Relaxed structures: Im-3m Na(110) on P-3m1 Ta2C(0001)

6 cells of Na(110) on 9 of Ta2C(0001), with [001] along [5-4-10]; the film is strained by +3.5% and −2.4% in the plane and +0.6% along its normal. The learned potential PET-MAD placed the film on the substrate, for up to three pairs of terminations. DFT then relaxed up to 6 Å on each side of the interface, with the rest of the substrate held and the rest of the film rigid, and the same atoms of each slab alone.

The interface (C27Na24Ta54), relaxed in r2SCAN+rVV10:
105
Lattice="-1.5513 8.0609 0 -9.3079 0 0 0 0 38.4" pbc="T T F"
Ta -7.755 0.9 7.126
Ta -4.653 0.9 7.126
Ta -1.55 0.9 7.126
Ta -9.307 3.587 7.126
Ta -6.204 3.587 7.126
Ta -3.101 3.587 7.126
Ta -7.755 6.274 7.126
Ta -4.653 6.274 7.126
Ta -1.55 6.274 7.126
C -9.303 0.004 8.393
C -6.201 0.004 8.393
C -3.098 0.004 8.393
C -7.752 2.691 8.393
C -4.649 2.691 8.393
C -1.547 2.691 8.393
C -9.303 5.378 8.393
C -6.201 5.378 8.393
C -3.098 5.378 8.393
Ta -9.303 1.795 9.638
Ta -6.2 1.795 9.638
Ta -3.098 1.795 9.638
Ta -7.752 4.482 9.638
Ta -4.649 4.482 9.638
Ta -1.546 4.482 9.638
Ta -9.303 7.169 9.638
Ta -6.2 7.169 9.638
Ta -3.098 7.169 9.638
Ta -7.757 0.896 12.054
Ta -4.654 0.896 12.054
Ta -1.551 0.896 12.054
Ta -9.308 3.583 12.054
Ta -6.205 3.583 12.054
Ta -3.103 3.583 12.054
Ta -7.757 6.269 12.054
Ta -4.654 6.269 12.054
Ta -1.551 6.269 12.054
C -6.205 0 13.306
C -3.103 0 13.306
C 0 0 13.306
C -7.757 2.687 13.306
C -4.654 2.687 13.306
C -1.551 2.687 13.306
C -9.308 5.374 13.306
C -6.205 5.374 13.306
C -3.103 5.374 13.306
Ta -9.308 1.791 14.558
Ta -6.205 1.791 14.558
Ta -3.103 1.791 14.558
Ta -7.757 4.478 14.558
Ta -4.654 4.478 14.558
Ta -1.551 4.478 14.558
Ta -9.308 7.165 14.558
Ta -6.205 7.165 14.558
Ta -3.103 7.165 14.558
Ta -7.767 0.889 17.017
Ta -4.664 0.889 17.016
Ta -1.56 0.882 17.02
Ta -9.315 3.572 17.013
Ta -6.212 3.577 17.015
Ta -3.111 3.572 17.016
Ta -7.767 6.265 17.011
Ta -4.661 6.261 17.019
Ta -1.563 6.259 17.017
C -6.22 0.001 18.255
C -7.759 2.689 18.258
C -4.662 2.684 18.258
C -1.554 2.672 18.256
C -9.317 5.366 18.253
C -6.207 5.378 18.258
C -3.107 5.365 18.262
C -4.66 8.054 18.262
C -1.561 8.053 18.263
Ta -9.297 1.787 19.491
Ta -6.211 1.796 19.497
Ta -3.105 1.783 19.485
Ta -7.751 4.495 19.475
Ta -4.652 4.478 19.495
Ta -1.55 4.451 19.48
Ta -9.324 7.152 19.482
Ta -6.221 7.181 19.482
Ta -3.108 7.153 19.503
Na -1.373 1.015 22.317
Na -4.492 2.668 22.326
Na -5.308 6.264 22.34
Na -8.424 8.037 22.347
Na -8.118 3.523 22.366
Na -1.836 5.54 22.357
Na -4.023 0.482 25.411
Na -1.449 3.199 25.413
Na -8.157 5.853 25.416
Na -7.359 1.856 25.527
Na -4.776 4.547 25.529
Na -2.191 7.271 25.523
Na -1.054 1.181 28.519
Na -4.415 2.524 28.519
Na -7.776 3.868 28.519
Na -1.83 5.211 28.519
Na -5.191 6.555 28.519
Na -8.552 7.898 28.519
Na -4.027 0.513 31.492
Na -7.388 1.857 31.492
Na -1.442 3.2 31.492
Na -4.803 4.544 31.492
Na -8.164 5.887 31.492
Na -2.217 7.231 31.492

The strained slab of Im-3m Na(110) alone (Na24), relaxed in r2SCAN+rVV10:
24
Lattice="-1.5513 8.0609 0 -9.3079 0 0 0 0 22.4" pbc="T T F"
Na -1.031 1.193 6.521
Na -4.396 2.531 6.53
Na -7.755 3.88 6.539
Na -1.81 5.217 6.527
Na -5.167 6.566 6.529
Na -8.531 7.905 6.534
Na -3.998 0.519 9.658
Na -7.358 1.861 9.659
Na -1.41 3.206 9.654
Na -4.772 4.55 9.656
Na -8.134 5.895 9.663
Na -2.187 7.238 9.653
Na -1.051 1.187 12.661
Na -4.412 2.53 12.661
Na -7.773 3.874 12.661
Na -1.827 5.217 12.661
Na -5.188 6.561 12.661
Na -8.549 7.904 12.661
Na -4.024 0.519 15.635
Na -7.385 1.863 15.635
Na -1.438 3.206 15.635
Na -4.8 4.55 15.635
Na -8.161 5.893 15.635
Na -2.214 7.236 15.635
